Relaxed surfaces of CuNdO2 (P63/mmc)

Miller indices refer to the conventional cell with roughly a = 3.7 Å, c = 22.7 Å. A slab's termination, or an adsorbate's site, needn't be the most stable one. Unless it was free, the lattice is the bulk crystal's, which may come from another functional.

A (10-10) slab (16 Cu, 16 Nd and 32 O atoms), relaxed in r2SCAN:
64
Lattice="3.7454 0 0 0 22.6652 0 0 0 29.5755" pbc="T T F"
O 1.873 3.876 7.877
Cu 1.873 5.666 7.887
O 1.873 7.457 7.877
Nd 0 3.057 8.869
Nd 0 8.276 8.869
O 1.873 1.803 9.878
O 1.873 9.53 9.878
Cu 1.873 0.014 10.026
Cu 1.873 11.318 10.026
O 1.873 13.106 10.088
O 1.873 20.892 10.088
O 0 3.857 11.04
Cu 0 5.666 11.049
O 0 7.475 11.04
Nd 0 13.949 11.077
Nd 0 20.049 11.077
Nd 1.873 2.704 12.057
Nd 1.873 8.628 12.057
O 1.873 15.207 12.074
Cu 1.873 16.999 12.121
O 1.873 18.791 12.074
O 0 1.776 13.211
O 0 9.556 13.211
Cu 0 11.352 13.225
O 0 13.156 13.226
O 0 20.842 13.226
Cu 0 22.646 13.225
O 1.873 3.873 14.175
Cu 1.873 5.666 14.164
O 1.873 7.459 14.175
Nd 1.873 14.285 14.273
Nd 1.873 19.713 14.273
Nd 0 2.953 15.302
Nd 0 8.38 15.302
O 0 15.206 15.4
Cu 0 16.999 15.412
O 0 18.792 15.4
O 1.873 1.823 16.35
O 1.873 9.51 16.35
Cu 1.873 0.02 16.351
Cu 1.873 11.313 16.351
O 1.873 13.109 16.364
O 1.873 20.889 16.364
O 0 3.874 17.502
Cu 0 5.666 17.455
O 0 7.458 17.502
Nd 0 14.037 17.519
Nd 0 19.961 17.519
Nd 1.873 2.617 18.498
Nd 1.873 8.716 18.498
O 1.873 15.19 18.535
Cu 1.873 16.999 18.527
O 1.873 18.808 18.535
O 0 1.773 19.487
O 0 9.559 19.487
Cu 0 11.347 19.549
Cu 0 22.651 19.549
O 0 13.135 19.697
O 0 20.862 19.697
Nd 1.873 14.389 20.706
Nd 1.873 19.608 20.706
O 0 15.209 21.698
Cu 0 16.999 21.688
O 0 18.789 21.698

A (0001) slab (8 Cu, 8 Nd and 16 O atoms), relaxed in r2SCAN:
32
Lattice="3.7454 0 0 0 6.4871 0 0 0 38.1852" pbc="T T F"
Cu 1.873 3.008 8.866
O 0 3.9 9.338
O 1.873 1.171 9.74
Nd 1.873 5.366 10.367
Nd 0 2.065 10.931
O 0 6.204 11.547
O 1.873 3.396 11.737
Cu 0 6.166 13.359
Cu 1.873 3.352 13.523
O 0 6.276 15.162
O 1.873 3.183 15.311
Nd 1.873 0.941 16.141
Nd 0 4.204 16.389
O 0 1.96 17.249
O 1.873 5.359 17.342
Cu 0 2.032 19.047
Cu 1.873 5.276 19.138
O 0 2.115 20.843
O 1.873 5.204 20.937
Nd 1.873 0.961 21.796
Nd 0 4.185 22.044
O 0 6.426 22.875
O 1.873 3.033 23.023
Cu 0 0.108 24.662
Cu 1.873 2.922 24.826
O 0 0.153 26.448
O 1.873 2.96 26.639
Nd 1.873 5.308 27.254
Nd 0 2.122 27.818
O 0 4.414 28.446
O 1.873 0.656 28.848
Cu 0 6.251 29.32
